Relaxed structures: P2/c ZnWO4(010) on P3121 AlAsO4(01-12)

3 cells of ZnWO4(010) on 1 of AlAsO4(01-12), with [001] along [2-1-10]; the film is strained by +1.4% and +0.6% in the plane and −0.9% along its normal. The learned potential PET-MAD placed the film on the substrate, for up to three pairs of terminations. DFT then relaxed up to 6 Å on each side of the interface, with the rest of the substrate held and the rest of the film rigid, and the same atoms of each slab alone.

The interface (18 Al, 18 As, 168 O, 24 W and 24 Zn atoms), relaxed in r2SCAN+rVV10:
252
Lattice="4.9585 0 0 0 14.1191 0 0 0 56" pbc="T T F"
O 3.459 9.316 6.969
O 2.095 3.025 7.436
O 4.76 0.698 7.875
O 4.281 5.431 7.864
O 1.508 7.55 7.887
As 2.613 8.801 8.243
As 3.171 4.163 8.27
Al 0.727 2.214 8.353
O 2.534 13.107 8.419
Al 0.78 6.212 8.727
O 0.008 12.183 8.732
As 4.095 13.603 8.827
O 4.285 3.105 8.972
O 1.953 4.907 9.134
O 1.782 10.094 9.061
Al 1.63 11.778 9.153
O 3.569 8.296 9.593
O 1.459 1.613 9.822
O 0.967 6.855 10.377
O 3.972 13.967 10.482
O 1.796 12.07 11.122
Al 3.614 8.933 11.205
O 4.242 5.036 11.291
As 1.125 1.987 11.421
O 4.547 10.475 11.529
Al 2.819 13.523 11.719
O 1.927 3.401 11.798
As 0.222 6.349 11.767
O 4.486 2.2 11.86
O 2.071 9.417 11.919
As 1.114 10.758 12.147
O 1.722 0.654 12.238
Al 3.6 3.691 12.156
O 4.238 7.649 12.223
O 1.236 5.972 13.06
O 3.72 13.052 13.134
O 1.241 11.162 13.779
O 3.716 4.123 13.853
O 1.759 2.447 14.69
O 4.201 9.442 14.675
Al 1.12 6.404 14.757
As 3.593 13.457 14.766
O 4.437 0.767 15.061
O 2.001 7.886 15.083
As 2.731 3.742 15.161
Al 0.239 10.801 15.161
O 2.001 13.716 15.238
O 4.437 6.716 15.26
Al 1.12 1.079 15.565
O 1.759 5.036 15.631
As 3.593 8.146 15.556
O 4.201 12.161 15.647
O 3.716 3.36 16.469
O 1.241 10.44 16.542
O 3.72 8.55 17.187
O 1.236 1.511 17.261
O 1.722 6.83 18.083
O 4.238 13.954 18.098
Al 3.6 3.792 18.165
As 1.114 10.845 18.174
O 4.48 5.274 18.492
O 1.958 12.274 18.47
As 0.252 1.13 18.569
Al 2.718 8.189 18.569
O 4.48 11.104 18.646
O 1.958 4.104 18.669
O 4.238 2.424 19.04
As 1.114 5.533 18.964
Al 3.6 12.586 18.973
O 1.722 9.549 19.055
O 1.236 0.748 19.877
O 3.72 7.828 19.951
O 1.241 5.938 20.596
O 3.716 13.018 20.669
O 1.76 11.29 21.395
Al 1.233 1.213 21.601
As 3.554 8.232 21.561
O 4.36 4.207 21.847
O 4.369 9.67 21.841
O 2.201 2.666 21.876
As 2.714 12.565 21.921
O 1.949 8.448 21.984
Al 0.313 5.665 22.069
O 4.58 1.495 22.222
Al 1.076 9.946 22.27
O 1.727 13.833 22.382
O 4.19 6.985 22.463
As 3.702 2.87 22.611
O 3.702 12.152 23.207
O 1.331 5.59 23.494
O 1.244 10.351 23.941
O 1.792 1.534 24.267
O 3.73 3.168 24.283
Al 3.662 12.626 24.882
O 4.501 0.062 25.113
As 1.754 5.534 25.087
O 3.354 6.01 25.187
O 4.372 8.752 25.232
As 1.183 0.335 25.263
O 1.996 12.99 25.323
As 0.477 10.066 25.399
Al 2.591 2.614 25.584
O 1.527 4.039 25.781
O 4.502 11.414 25.783
O 0.937 6.63 26.147
Al 4.194 7.243 26.061
O 1.671 9.819 26.524
O 1.684 1.276 26.625
O 3.482 2.889 27.235
O 3.345 7.35 27.663
O 4.518 0.096 27.934
O 4.789 5.084 27.946
O 2.939 11.973 27.923
O 4.54 9.761 28.057
Zn 1.506 6.181 28.21
Zn 1.418 10.755 28.212
Zn 1.168 1.099 28.46
W 3.949 3.773 28.72
W 3.883 8.512 29.04
W 3.822 13.007 29.014
O 2.37 4.717 29.189
O 0.48 2.697 29.254
O 0.528 7.437 29.357
O 0.437 12.023 29.436
O 2.289 9.398 29.452
O 2.281 14.082 29.528
O 2.958 2.65 30.361
O 4.848 4.682 30.534
O 2.934 7.287 30.554
O 4.766 9.324 30.689
O 2.929 12.034 30.675
O 4.794 14.09 30.665
W 1.416 3.649 30.916
W 1.399 8.292 31.057
W 1.376 13.071 31.1
Zn 3.837 1.363 31.735
Zn 3.893 5.946 31.777
Zn 3.873 10.72 31.86
O 0.685 2.455 32.022
O 2.196 4.816 32.031
O 0.659 7.075 32.138
O 2.146 9.501 32.137
O 2.138 0.154 32.19
O 0.654 11.822 32.172
O 4.616 0.113 33.488
O 3.155 2.423 33.485
O 4.616 4.819 33.488
O 3.155 7.129 33.485
O 4.616 9.525 33.488
O 3.155 11.836 33.485
Zn 1.403 1.271 33.812
Zn 1.403 5.978 33.812
Zn 1.403 10.684 33.812
W 3.883 3.622 34.599
W 3.883 8.328 34.599
W 3.883 13.034 34.599
O 0.482 2.6 35.035
O 2.325 4.644 35.03
O 0.482 7.307 35.035
O 2.325 9.35 35.03
O 0.482 12.013 35.035
O 2.325 14.057 35.03
O 2.961 2.602 36.226
O 4.805 4.645 36.229
O 2.961 7.309 36.226
O 4.805 9.351 36.229
O 2.961 12.015 36.226
O 4.805 14.058 36.229
W 1.403 3.624 36.66
W 1.403 8.33 36.66
W 1.403 13.036 36.66
Zn 3.883 1.272 37.447
Zn 3.883 5.978 37.447
Zn 3.883 10.684 37.447
O 2.138 0.114 37.77
O 0.677 2.424 37.774
O 2.138 4.821 37.77
O 0.677 7.13 37.774
O 2.138 9.527 37.77
O 0.677 11.836 37.774
O 4.616 0.113 39.127
O 3.155 2.423 39.125
O 4.616 4.819 39.127
O 3.155 7.129 39.125
O 4.616 9.525 39.127
O 3.155 11.836 39.125
Zn 1.403 1.271 39.452
Zn 1.403 5.978 39.452
Zn 1.403 10.684 39.452
W 3.883 3.622 40.239
W 3.883 8.328 40.239
W 3.883 13.034 40.239
O 0.482 2.6 40.674
O 2.325 4.644 40.669
O 0.482 7.307 40.674
O 2.325 9.35 40.669
O 0.482 12.013 40.674
O 2.325 14.057 40.669
O 2.961 2.602 41.865
O 4.805 4.645 41.868
O 2.961 7.309 41.865
O 4.805 9.351 41.868
O 2.961 12.015 41.865
O 4.805 14.058 41.868
W 1.403 3.624 42.299
W 1.403 8.33 42.299
W 1.403 13.036 42.299
Zn 3.883 1.272 43.086
Zn 3.883 5.978 43.086
Zn 3.883 10.684 43.086
O 2.138 0.114 43.41
O 0.677 2.424 43.413
O 2.138 4.821 43.41
O 0.677 7.13 43.413
O 2.138 9.527 43.41
O 0.677 11.836 43.413
O 4.626 0.125 44.756
O 3.144 2.411 44.754
O 4.626 4.831 44.756
O 3.144 7.118 44.754
O 4.626 9.537 44.756
O 3.144 11.824 44.754
Zn 1.403 1.27 45.109
Zn 1.403 5.976 45.109
Zn 1.403 10.682 45.109
W 3.885 3.621 45.842
W 3.885 8.327 45.842
W 3.885 13.034 45.842
O 0.463 2.605 46.306
O 2.344 4.636 46.302
O 0.463 7.311 46.306
O 2.344 9.342 46.302
O 0.463 12.018 46.306
O 2.344 14.048 46.302
O 2.922 2.586 47.484
O 4.847 4.656 47.485
O 2.922 7.293 47.484
O 4.847 9.363 47.485
O 2.922 11.999 47.484
O 4.847 14.069 47.485
W 1.406 3.623 48.004
W 1.406 8.329 48.004
W 1.406 13.035 48.004
Zn 3.883 1.267 48.491
Zn 3.883 5.973 48.491
Zn 3.883 10.68 48.491
O 2.306 0.055 49.034
O 0.507 2.481 49.033
O 2.306 4.762 49.034
O 0.507 7.187 49.033
O 2.306 9.468 49.034
O 0.507 11.893 49.033

The strained slab of P2/c ZnWO4(010) alone (96 O, 24 W and 24 Zn atoms), relaxed in r2SCAN+rVV10:
144
Lattice="4.9585 0 0 0 14.1191 0 0 0 34.56" pbc="T T F"
O 4.774 0.051 6.689
O 2.998 2.479 6.688
O 4.774 4.757 6.689
O 2.998 7.185 6.688
O 4.774 9.464 6.689
O 2.998 11.891 6.688
Zn 1.405 1.264 7.231
Zn 1.405 5.971 7.231
Zn 1.405 10.677 7.231
W 3.886 3.617 7.727
W 3.886 8.323 7.727
W 3.886 13.03 7.727
O 0.447 2.583 8.241
O 2.367 4.654 8.24
O 0.447 7.29 8.241
O 2.367 9.36 8.241
O 0.447 11.996 8.241
O 2.367 14.067 8.24
O 2.951 2.605 9.419
O 4.826 4.636 9.42
O 2.951 7.311 9.419
O 4.826 9.342 9.42
O 2.951 12.018 9.419
O 4.826 14.048 9.42
W 1.409 3.622 9.879
W 1.409 8.329 9.879
W 1.409 13.035 9.879
Zn 3.89 1.269 10.623
Zn 3.89 5.975 10.623
Zn 3.89 10.682 10.623
O 2.155 0.12 10.968
O 0.667 2.415 10.969
O 2.155 4.827 10.968
O 0.667 7.122 10.969
O 2.155 9.533 10.968
O 0.667 11.828 10.969
O 4.621 0.113 12.32
O 3.161 2.423 12.317
O 4.621 4.819 12.32
O 3.161 7.13 12.317
O 4.621 9.526 12.32
O 3.161 11.836 12.317
Zn 1.408 1.272 12.644
Zn 1.408 5.978 12.644
Zn 1.408 10.684 12.644
W 3.888 3.622 13.431
W 3.888 8.328 13.431
W 3.888 13.035 13.431
O 0.487 2.601 13.866
O 2.331 4.644 13.861
O 0.487 7.307 13.866
O 2.331 9.351 13.861
O 0.487 12.014 13.866
O 2.331 14.057 13.861
O 2.967 2.603 15.057
O 4.81 4.645 15.06
O 2.967 7.309 15.057
O 4.81 9.352 15.06
O 2.967 12.015 15.057
O 4.81 14.058 15.06
W 1.409 3.624 15.492
W 1.409 8.33 15.492
W 1.409 13.037 15.492
Zn 3.889 1.272 16.279
Zn 3.889 5.978 16.279
Zn 3.889 10.685 16.279
O 2.143 0.115 16.602
O 0.683 2.424 16.606
O 2.143 4.821 16.602
O 0.683 7.13 16.606
O 2.143 9.527 16.602
O 0.683 11.837 16.606
O 4.621 0.113 17.959
O 3.161 2.423 17.956
O 4.621 4.819 17.959
O 3.161 7.13 17.956
O 4.621 9.526 17.959
O 3.161 11.836 17.956
Zn 1.408 1.272 18.284
Zn 1.408 5.978 18.284
Zn 1.408 10.684 18.284
W 3.888 3.622 19.071
W 3.888 8.328 19.071
W 3.888 13.035 19.071
O 0.487 2.601 19.506
O 2.331 4.644 19.501
O 0.487 7.307 19.506
O 2.331 9.351 19.501
O 0.487 12.014 19.506
O 2.331 14.057 19.501
O 2.967 2.603 20.697
O 4.81 4.645 20.7
O 2.967 7.309 20.697
O 4.81 9.352 20.7
O 2.967 12.015 20.697
O 4.81 14.058 20.7
W 1.409 3.624 21.131
W 1.409 8.33 21.131
W 1.409 13.037 21.131
Zn 3.889 1.272 21.918
Zn 3.889 5.978 21.918
Zn 3.889 10.685 21.918
O 2.143 0.115 22.241
O 0.683 2.424 22.245
O 2.143 4.821 22.241
O 0.683 7.13 22.245
O 2.143 9.527 22.241
O 0.683 11.837 22.245
O 4.631 0.125 23.588
O 3.15 2.412 23.586
O 4.631 4.831 23.588
O 3.15 7.118 23.586
O 4.631 9.538 23.588
O 3.15 11.824 23.586
Zn 1.409 1.27 23.941
Zn 1.409 5.976 23.941
Zn 1.409 10.683 23.941
W 3.89 3.621 24.674
W 3.89 8.328 24.674
W 3.89 13.034 24.674
O 0.469 2.606 25.137
O 2.349 4.636 25.134
O 0.469 7.312 25.137
O 2.349 9.342 25.134
O 0.469 12.018 25.137
O 2.349 14.049 25.134
O 2.928 2.587 26.316
O 4.852 4.657 26.316
O 2.928 7.293 26.316
O 4.852 9.363 26.316
O 2.928 11.999 26.316
O 4.852 14.069 26.316
W 1.412 3.623 26.835
W 1.412 8.329 26.835
W 1.412 13.036 26.835
Zn 3.889 1.267 27.323
Zn 3.889 5.974 27.323
Zn 3.889 10.68 27.323
O 2.312 0.056 27.866
O 0.513 2.481 27.865
O 2.312 4.762 27.866
O 0.513 7.187 27.865
O 2.312 9.469 27.866
O 0.513 11.894 27.865
